Relaxed surfaces of SGa2Se (P-3m1)

Miller indices refer to the conventional cell with roughly a = 3.7 Å, c = 15.7 Å. A slab's termination, or an adsorbate's site, needn't be the most stable one. Unless it was free, the lattice is the bulk crystal's, which may come from another functional.

A (0001) slab (4 Ga, 2 S and 2 Se atoms), relaxed in r2SCAN+rVV10:
8
Lattice="3.6691 0 0 -1.8345 3.1775 0 0 0 26.6075" pbc="T T F"
S 1.835 1.059 6.986
Ga 0 2.118 8.017
Ga 0 2.118 10.452
Se 1.835 1.059 11.649
Se 0 2.118 14.958
Ga 1.835 1.059 16.155
Ga 1.835 1.059 18.591
S 0 2.118 19.621

A (0001) slab (8 Ga, 4 S and 4 Se atoms), relaxed in r2SCAN+rVV10 with the first 8 atoms held:
16
Lattice="3.6691 0 0 -1.8345 3.1775 0 0 0 42.4769" pbc="T T F"
Se 0 2.118 14.985
Ga 1.835 1.059 16.179
Ga 1.835 1.059 18.612
S 0 2.118 19.637
S 1.835 1.059 22.839
Ga 0 2.118 23.865
Ga 0 2.118 26.298
Se 1.835 1.059 27.492
S 1.835 1.059 6.986
Ga 0 2.118 8.017
Ga 0 2.118 10.452
Se 1.835 1.059 11.649
Se 0 2.118 30.828
Ga 1.835 1.059 32.025
Ga 1.835 1.059 34.46
S 0 2.118 35.491
